Relaxed structures: amorphous Ge25Sb17Se44Te14

A learned potential made each cell by melting and quenching, and DFT then relaxed it at 0 K.

A cell of the glass, with its volume free (Ge24Sb16Se43Te14), relaxed in r2SCAN+rVV10:
97
Lattice="14.317 0 0 0 14.317 0 0 0 14.317" pbc="T T T"
Se 13.183 2.72 0.494
Ge 5.381 9.461 0.615
Se 2.67 1.708 0.82
Te 6.661 2.735 0.799
Se 12.164 6.097 1.376
Ge 9.213 3.65 1.488
Te 5.443 12.916 1.553
Se 9.765 1.139 1.706
Se 3.79 4.925 1.663
Se 7.574 9.473 1.83
Ge 8.014 11.952 1.911
Se 12.469 12.917 1.934
Sb 1.746 6.447 2.159
Ge 13.791 4.504 2.272
Se 11.272 9.409 2.467
Se 0.677 10.638 2.953
Sb 6.971 1.198 3.165
Sb 3.421 13.937 3.337
Sb 12.631 0.681 3.44
Sb 6.4 7.345 3.439
Ge 12.649 11.08 3.452
Se 8.815 6.477 3.643
Se 3.218 8.188 3.835
Ge 5.654 10.625 3.96
Se 4.542 1.747 4.215
Se 13.608 7.498 4.367
Se 7.793 12.011 4.427
Se 12.747 3.984 4.544
Ge 1.098 9.032 4.609
Se 8.581 2.735 4.734
Se 2.138 4.789 4.754
Se 5.57 5.042 4.849
Te 10.553 13.976 5.097
Te 0.439 14.086 5.139
Ge 7.972 4.943 5.26
Sb 9.267 9.998 5.408
Ge 14.315 5.505 5.49
Se 6.235 8.76 5.648
Te 3.918 12.187 5.579
Ge 3.699 6.517 5.946
Sb 11.79 11.417 6.039
Sb 5.923 13.785 6.773
Ge 2.806 2.309 6.942
Te 1.294 9.99 6.987
Sb 11.098 1.523 7.202
Se 9.088 5.707 7.213
Ge 13.653 0.572 7.387
Se 11.632 8.855 7.701
Se 0.007 5.962 7.827
Se 8.887 10.962 7.77
Se 7.069 2.389 7.906
Ge 13.855 8.333 7.993
Te 0.443 2.76 8.191
Se 3.928 4.244 8.225
Sb 6.322 11.217 8.241
Te 3.971 0.382 8.618
Ge 6.272 6.826 8.628
Ge 8.371 4.11 8.867
Se 10.088 14.158 8.884
Te 0.066 13.043 9.138
Se 3.813 7.509 9.383
Ge 5.415 2.595 9.743
Se 10.527 3.491 9.794
Sb 2.525 5.403 10.124
Se 7.015 8.783 10.075
Se 7.146 12.819 10.145
Se 0.36 8.596 10.256
Se 7.036 5.227 10.451
Se 3.698 11.136 10.468
Ge 9.768 1.387 10.674
Sb 10.347 8.348 10.763
Ge 13.387 0.485 10.939
Te 10.778 11.106 11.042
Ge 13.506 11.169 11.338
Te 1.519 1.712 11.465
Sb 4.877 8.945 11.525
Se 7.651 1.736 11.634
Ge 12.838 7.853 11.635
Ge 5.371 12.309 11.617
Te 13.328 5.266 11.795
Se 3.916 4.439 12.275
Se 4.882 0.135 12.506
Se 10.811 0.504 12.606
Se 6.561 10.733 13.027
Se 13.447 13.259 13.011
Ge 2.641 0.205 13.301
Se 9.718 4.107 13.351
Te 9.728 7.947 13.536
Se 13.445 9.355 13.472
Te 1.468 12.276 13.639
Sb 1.418 3.555 13.731
Sb 8.397 0.407 13.884
Ge 11.905 4.619 13.893
Se 6.163 7.19 13.901
Ge 4.049 6.184 13.963
Se 2.176 7.577 13.979
Sb 11.052 10.3 14.255

A cell of the glass, with its volume free (Ge26Sb18Se45Te14), relaxed in r2SCAN+rVV10:
103
Lattice="14.5913 0 0 0 14.5913 0 0 0 14.5913" pbc="T T T"
Se 10.656 11.507 0.049
Se 13.424 9.048 0.497
Te 12.091 0.769 0.73
Ge 6.74 2.221 1
Ge 8.933 13.143 0.961
Ge 7.871 9.52 1.104
Ge 1.954 6.449 1.162
Se 2.971 12.041 1.287
Se 5.133 0.567 1.422
Te 13.055 5.217 1.396
Sb 10.708 3.109 1.549
Se 6.542 7.619 1.578
Se 6.125 4.348 1.868
Sb 4.056 9.656 1.881
Se 6.94 11.668 2.021
Sb 3.301 3.385 2.12
Se 8.639 1.498 2.232
Ge 11.85 10.677 2.188
Se 0.746 1.998 2.31
Sb 14.422 7.593 2.369
Se 14.299 12.431 2.93
Te 9.598 9.127 3.04
Se 2.884 5.71 3.252
Se 9.346 5.402 3.37
Ge 14.16 3.877 3.549
Se 2.149 9.213 3.625
Se 11.023 12.969 3.626
Sb 2.093 11.913 3.749
Se 11.971 2.558 4.06
Ge 7.955 10.937 4.097
Sb 7.415 3.861 4.278
Se 12.866 9.517 4.78
Se 5.274 13.361 4.831
Ge 10.924 4.524 4.96
Se 1.406 0.416 5.234
Se 4.139 2.848 5.202
Sb 13.018 12.044 5.201
Se 6.355 9.664 5.32
Ge 9.324 12.63 5.28
Se 12.73 5.945 5.441
Se 6.385 5.941 5.515
Ge 1.646 2.875 5.665
Te 8.77 0.368 6.152
Ge 5.287 11.543 6.331
Se 9.474 7.874 6.381
Se 9.443 3.721 6.619
Ge 4.642 4.749 6.619
Se 3.162 10.705 6.987
Se 10.432 11.447 7.046
Ge 2.791 0.093 7.135
Sb 5.582 0.218 7.143
Te 2.519 6.197 7.087
Sb 12.009 7.893 7.149
Ge 8.778 5.864 7.859
Ge 8.763 9.71 8.086
Te 14.46 11.524 8.343
Se 6.264 12.452 8.268
Ge 2.278 12.552 8.291
Se 12.027 14.462 8.315
Te 1.657 2.176 8.392
Se 5.788 7.688 8.645
Ge 9.554 13.669 8.561
Te 5.804 3.686 8.72
Se 11.239 5.688 8.717
Se 0.005 7.385 9.144
Ge 3.564 7.205 9.279
Sb 11.411 2.153 9.463
Te 10.851 9.433 9.875
Ge 0.534 9.537 9.938
Te 8.677 1.532 10.031
Se 4.856 0.238 10.181
Sb 3.694 2.708 10.36
Ge 7.262 8.522 10.417
Te 3.037 9.438 10.583
Ge 2.948 13.348 10.602
Ge 10.763 6.938 10.702
Sb 12.852 13.389 10.885
Se 3.186 5.609 11.007
Se 8.39 6.277 10.968
Se 1.244 0.383 11.227
Te 14.051 4.298 11.323
Se 10.361 12.647 11.325
Ge 0.882 6.597 11.48
Se 12.229 1.242 11.8
Se 13.698 9.929 11.804
Sb 9.532 0.25 12.52
Se 3.216 12.003 12.489
Se 6.173 8.822 12.646
Sb 12.317 6 12.805
Te 10.243 4.055 13.138
Se 6.85 2.304 13.243
Sb 8.863 9.909 13.26
Se 7.492 13.099 13.378
Ge 5.44 0.14 13.496
Ge 8.347 6.039 13.482
Sb 0.819 10.523 13.727
Sb 1.474 0.021 13.815
Te 13.84 12.903 13.949
Ge 5.623 6.758 13.973
Se 10.043 7.719 14.151
Se 2.356 4.485 14.423
Sb 14.345 2.379 14.469
Se 3.188 8.14 14.475

A cell of the glass, with its volume free (Ge24Sb16Se43Te14), relaxed in r2SCAN+rVV10:
97
Lattice="14.3876 0 0 0 14.3876 0 0 0 14.3876" pbc="T T T"
Se 9.859 8.075 0.002
Sb 5.489 3.855 0.172
Ge 10.357 5.726 0.17
Te 5.775 8.858 0.249
Ge 13.731 9.262 0.197
Se 3.798 1.815 0.31
Ge 13.025 0.417 0.445
Sb 2.507 8.25 0.396
Se 0.098 7.072 0.541
Te 7.871 13.839 0.958
Se 4.098 12.442 1.299
Se 11.241 1.597 1.443
Sb 12.642 3.818 1.6
Se 3.849 5.312 1.672
Se 0.629 0.363 1.798
Se 6.99 3.185 2.222
Ge 5.24 7.161 2.232
Ge 5.1 10.492 2.233
Te 12.29 9.977 2.302
Sb 5.929 0.849 2.546
Se 10.627 5.207 2.462
Se 7.291 6.864 3.36
Sb 0.477 11.664 3.392
Te 7.387 10.983 3.494
Te 3.482 8.743 3.567
Sb 13.112 7.709 3.8
Sb 13.975 1.441 3.921
Se 10.865 13.153 4.129
Se 3.56 2.737 4.57
Se 1.955 6.197 4.557
Te 2.89 13.321 4.628
Ge 13.187 13.388 4.65
Te 7.628 0.366 4.873
Sb 6.48 8.764 5.059
Te 10.675 7.726 5.243
Se 12.056 3.897 5.439
Te 0.343 9.621 5.459
Sb 10.208 11.04 5.548
Sb 1.757 1.349 5.846
Ge 3.292 4.811 5.826
Se 8.758 3.893 6.045
Se 5.521 5.6 6.213
Ge 5.165 14.03 6.182
Ge 3.224 11.077 6.335
Ge 0.164 3.96 6.613
Sb 10.5 2.106 6.708
Sb 6.667 2.398 6.702
Ge 12.671 10.829 6.669
Se 13.444 13.055 7.003
Sb 11.345 5.766 7.201
Se 13.931 6.337 7.245
Te 5.749 11.67 7.216
Te 7.931 8.178 7.439
Se 3.379 8.281 7.506
Se 9.376 12.027 7.838
Se 2.553 4.065 7.996
Ge 5.503 7.2 8.028
Se 8.023 0.795 8.289
Se 3.912 0.732 8.403
Se 2.155 11.812 8.588
Se 12.478 9.714 8.78
Ge 13.671 3.102 8.854
Se 11.251 3.02 9.066
Se 0.123 0.833 9.367
Ge 1.445 6.005 9.357
Ge 2.881 9.677 9.412
Ge 4.376 12.899 9.522
Ge 10.754 11.144 9.552
Te 7.658 4.316 9.67
Ge 5.755 6.079 10.244
Sb 2.368 1.672 10.373
Se 11.357 13.322 10.44
Ge 7.635 0.906 10.696
Se 0.031 4.411 10.696
Se 1.146 8.742 10.709
Se 10.875 6.463 11.012
Se 7.491 12.951 11.049
Te 4.783 9.964 11.128
Se 9.263 10.014 11.051
Se 5.694 2.059 11.539
Te 3.516 5.459 11.506
Ge 8.664 5.73 11.586
Se 7.092 7.495 11.655
Se 2.718 13.862 11.831
Sb 13.575 13.153 11.913
Se 9.475 1.494 11.995
Ge 3.058 8.085 12.106
Ge 10.704 8.518 12.226
Se 12.78 9.636 12.401
Ge 9.583 13.439 12.473
Se 13.553 1.253 12.67
Ge 4.664 0.398 12.939
Se 8.541 4.525 13.641
Se 12.253 4.75 13.559
Sb 5.94 12.549 13.764
Se 12.437 12.592 14.252
Se 1.311 10.57 14.373

A cell of the glass, with its volume free (Ge26Sb18Se45Te14), relaxed in r2SCAN+rVV10:
103
Lattice="14.6848 0 0 0 14.6848 0 0 0 14.6848" pbc="T T T"
Ge 11.126 6.88 0.502
Se 11.525 13.87 0.466
Te 9.779 3.059 0.638
Se 2.301 1.202 0.844
Te 1.358 10.286 0.8
Se 1.028 4.402 0.961
Ge 3.623 6.639 1.115
Se 4.761 4.571 1.179
Ge 3.814 14.158 1.606
Ge 1.15 6.692 1.69
Ge 7.579 7.211 1.683
Ge 11.246 1.151 1.794
Se 13.271 2.497 1.84
Ge 13.559 10.833 1.847
Se 7.621 13.268 1.808
Ge 6.09 0.408 1.953
Se 9.11 8.966 2.234
Ge 2.844 3.436 2.358
Se 5.293 7.927 2.402
Sb 0.606 0.235 2.761
Te 12.28 5.947 2.968
Se 2.411 12.954 3.074
Se 8.51 5.557 3.194
Se 5.9 1.94 3.754
Te 10.283 14.532 3.78
Se 13.547 9.262 3.856
Ge 5.626 5.726 3.974
Ge 14.678 6.956 3.988
Sb 10.121 7.396 4.159
Se 1.389 2.009 4.432
Se 2.645 9.163 4.81
Te 3.106 5.193 5.119
Sb 6.057 10.692 5.223
Sb 9.925 2.31 5.276
Sb 0.569 10.638 5.331
Se 4.978 13.125 5.276
Se 6.826 7.668 5.375
Ge 7.421 1.388 5.555
Te 8.623 11.849 5.672
Te 13.759 14.091 5.861
Ge 6.934 4.982 6.445
Ge 3.074 7.428 6.42
Ge 6.997 13.759 6.357
Se 12.803 3.495 6.501
Sb 0.261 1.707 6.844
Se 12.919 7.393 6.837
Se 9.345 4.818 6.896
Se 11.893 10.81 7.036
Ge 5.352 7.935 7.169
Sb 0.096 5.622 7.474
Se 9.997 1.075 7.573
Te 6.266 2.557 7.598
Se 2.821 0.514 7.761
Se 9.35 8.245 7.795
Se 5.734 10.164 7.834
Sb 14.131 9.56 7.883
Sb 3.717 12.776 8.305
Se 1.766 7.566 8.397
Sb 12.459 13.589 8.38
Ge 8.767 3.083 8.703
Se 6.114 6.228 8.715
Se 2.952 4.135 8.809
Ge 10.595 9.992 8.894
Te 6.316 13.634 8.878
Sb 12.034 3.063 8.951
Ge 11.401 6.703 9.059
Se 0.011 12.448 9.161
Se 13.659 1.092 9.453
Ge 3.458 1.916 9.59
Se 9.28 11.785 9.594
Ge 8.054 7.422 9.686
Te 13.783 5.191 10.101
Se 11.871 8.781 10.468
Se 3.419 12.826 10.952
Te 9.363 5.662 11.094
Sb 3.59 10.265 11.165
Se 1.038 9.635 11.322
Se 7.85 2.021 11.369
Sb 2.547 4.468 11.407
Se 11.159 13.752 11.411
Se 1.932 1.951 11.549
Te 7.312 9.053 11.504
Sb 13.925 11.506 11.483
Sb 5.2 1.573 11.681
Se 5.057 4.109 12.047
Ge 9.743 11.671 12.056
Se 7.488 13.07 12.413
Se 12.804 2.198 12.602
Ge 9.135 7.62 13.041
Te 0.31 13.57 13.082
Ge 12.59 14.552 13.133
Sb 8.605 0.68 13.433
Se 3.584 7.405 13.485
Se 12.684 5.572 13.7
Sb 0.501 7.951 14.076
Sb 4.055 9.933 14.113
Se 7.421 6.262 14.247
Se 4.282 13.009 14.234
Ge 12.233 3.435 14.529
Se 6.851 10.039 14.497
Ge 6.593 12.356 14.526
Te 12.546 9.165 14.616
Se 6.469 1.7 14.672

A cell of the glass, with its volume free (Ge24Sb16Se43Te14), relaxed in r2SCAN+rVV10:
97
Lattice="14.3925 0 0 0 14.3925 0 0 0 14.3925" pbc="T T T"
Ge 3.112 14.297 0.011
Te 9.378 5.427 0.124
Sb 0.926 2.837 0.323
Te 8.597 12.316 0.825
Ge 7.672 9.872 0.974
Se 5.183 14.351 1.129
Se 7.894 1.98 1.425
Se 2.843 4.221 1.439
Te 5.616 5.943 1.382
Se 1.441 0.572 1.557
Ge 10.004 3.245 1.576
Se 5.439 10.088 1.655
Ge 8.062 6.462 2.051
Sb 14.338 6.015 2.202
Se 13.659 3.416 2.387
Se 11.876 6.883 2.452
Se 8.931 8.639 2.589
Se 11.296 0.284 2.668
Se 2.658 8.341 2.684
Te 0.145 12.445 3.315
Ge 4.349 6.832 3.467
Ge 2.765 3.375 3.701
Te 5.028 2.013 3.863
Ge 10.842 4.089 4.026
Se 8.407 5.089 4.018
Ge 5.815 10.235 4.049
Sb 7.254 13.765 4.117
Ge 0.562 1.984 4.347
Ge 9.83 0.193 4.532
Se 3.847 11.451 4.641
Ge 12.898 14.228 4.595
Ge 12.529 7.368 4.676
Se 0.291 6.459 4.786
Ge 2.37 9.515 4.756
Te 8.252 11.206 4.818
Se 3.461 5.296 5.024
Se 5.793 8.004 4.976
Ge 0.118 10.56 5.002
Se 12.265 9.668 5.072
Se 10.023 2.316 5.659
Sb 8.905 7.166 5.801
Se 10.966 12.978 5.849
Se 2.16 0.35 6.222
Ge 4.321 1.363 6.253
Se 11.248 6.101 6.29
Se 14.345 3.382 6.369
Se 3.024 8.396 6.769
Te 6.383 14.177 6.816
Sb 7.102 2.87 6.937
Se 0.538 11.333 7.221
Ge 0.775 1.684 7.748
Se 4.62 3.024 7.88
Te 7.596 5.754 7.875
Se 13.81 7.72 7.986
Se 9.789 9.216 7.987
Sb 8.365 11.407 8.045
Ge 1.226 9.224 8.061
Se 6.028 10.347 8.131
Se 13.749 14.229 8.392
Sb 9.939 4.092 8.736
Se 8.189 2.262 9.243
Sb 0.535 5.705 9.267
Se 3.086 6.223 9.262
Sb 2.378 13.022 9.514
Se 1.766 2.647 9.688
Sb 6.117 8.255 9.752
Se 12.471 3.007 9.912
Te 12.494 10.798 9.886
Ge 12.652 0.653 10.339
Sb 8.974 8.671 10.483
Te 2 9.322 10.574
Se 4.739 13.087 10.552
Se 10.497 14.221 10.594
Se 8.613 11.248 10.948
Ge 1.726 0.687 11.068
Se 9.926 5.281 11.066
Ge 3.456 5.017 11.431
Sb 0.384 11.536 11.408
Ge 10.954 11.99 11.624
Sb 14.347 7.259 11.698
Se 5.857 5.713 11.834
Ge 11.663 3.929 12
Se 7.344 0.189 12.197
Se 13.991 0.432 12.292
Sb 4.849 11.454 12.527
Sb 5.294 8.132 12.621
Se 3.237 1.588 12.712
Se 13.266 5.081 13.189
Sb 7.971 2.47 13.277
Te 2.199 6.726 13.254
Se 7.818 8.5 13.425
Te 10.826 1.976 13.62
Te 11.201 9.059 13.689
Se 2.665 12.041 13.797
Ge 6.459 13.166 13.892
Te 13.752 10.025 14.026
Ge 11.499 11.673 14.178

A cell of the glass, with its volume free (Ge26Sb18Se45Te14), relaxed in r2SCAN+rVV10:
103
Lattice="14.6379 0 0 0 14.6379 0 0 0 14.6379" pbc="T T T"
Te 10.283 12.214 0.374
Sb 10.626 5.612 0.487
Ge 12.199 14.635 0.465
Te 0.445 1.08 0.678
Se 4.279 3.776 0.807
Sb 6.749 2.828 0.96
Te 10.991 8.412 0.962
Se 6.217 12.998 1.147
Ge 8.432 8.768 1.566
Te 9.853 1.765 1.834
Se 7.478 6.598 1.916
Se 5.011 9.83 1.901
Sb 3.977 7.378 2.044
Te 1.287 8.188 1.963
Se 12.605 5.35 2.133
Ge 8.377 12.795 2.059
Se 13.723 11.127 2.235
Se 3.443 0.452 2.492
Ge 3.242 2.797 2.722
Ge 11.704 12.516 2.7
Se 0.976 3.551 2.995
Ge 8.5 10.624 3.221
Ge 12.185 7.56 3.331
Ge 2.58 11.454 3.338
Ge 6.556 2.598 3.632
Sb 9.409 14.527 3.835
Se 10.703 10.592 4.076
Se 4.74 12.199 4.337
Sb 7.405 6.407 4.521
Se 6.894 0.476 4.62
Se 4.555 3.498 4.553
Ge 0.64 7.955 4.612
Sb 11.724 3.395 4.684
Se 8.206 3.953 4.673
Se 13.11 1.141 4.917
Se 1.302 13.295 4.874
Sb 3.761 14.456 4.999
Te 10.111 6.905 5.228
Ge 0.966 4.345 5.257
Se 2.461 9.657 5.286
Te 7.115 9.961 5.298
Se 2.326 6.254 5.45
Se 13.438 5.067 5.885
Te 13.37 10.716 6.274
Se 1.599 2.384 6.517
Ge 9.239 9.146 6.746
Se 10.324 2.633 6.822
Sb 1.382 11.527 6.802
Sb 4.94 8.076 6.908
Ge 11.967 0.983 6.985
Se 10.861 13.505 7.347
Sb 6.962 12.884 7.495
Se 5.123 4.001 7.86
Te 7.459 7.457 8.194
Ge 12.804 12.406 8.163
Ge 2.961 3.09 8.324
Te 7.258 0.928 8.485
Te 4.342 12.541 8.487
Ge 4.2 6.103 8.569
Se 14.586 13.988 8.559
Se 1.894 5.254 8.939
Se 13.245 1.245 8.96
Sb 11.492 8.585 9.128
Sb 4.086 9.805 9.128
Se 10.832 5.959 9.266
Te 14.293 8.203 9.578
Te 8.288 11.483 9.57
Se 2.92 1.382 9.874
Ge 9.248 0.328 10.095
Se 12.164 11.468 10.283
Sb 7.444 4.223 10.417
Sb 6.618 9.38 10.441
Se 9.725 2.774 10.628
Se 4.724 6.535 10.869
Se 1.481 11.67 10.948
Ge 14.196 10.324 11.037
Ge 5.369 0.745 11.071
Ge 2.604 5.345 11.362
Ge 10.292 6.473 11.489
Se 10.415 8.847 11.474
Se 0.034 2.797 11.648
Se 5.941 2.997 12.081
Se 8.179 5.834 12.359
Se 0.991 6.693 12.387
Se 4.927 10.923 12.565
Te 8.027 14.344 12.621
Sb 2.432 3.028 12.693
Se 11.738 1.124 12.9
Se 12.025 5.65 12.9
Ge 2.44 10.267 12.851
Ge 1.01 14.194 13.078
Sb 9.439 2.145 13.231
Se 13.885 9.491 13.29
Se 13.296 13.057 13.303
Se 4.187 0.167 13.353
Sb 13.806 3.311 14.045
Se 7.862 9.342 13.968
Se 4.413 7.244 14.11
Ge 5.51 9.348 14.253
Ge 6.204 0.364 14.51
Sb 1.416 5.174 14.492
Ge 14.345 11.425 14.629
Se 1.977 12.212 14.567
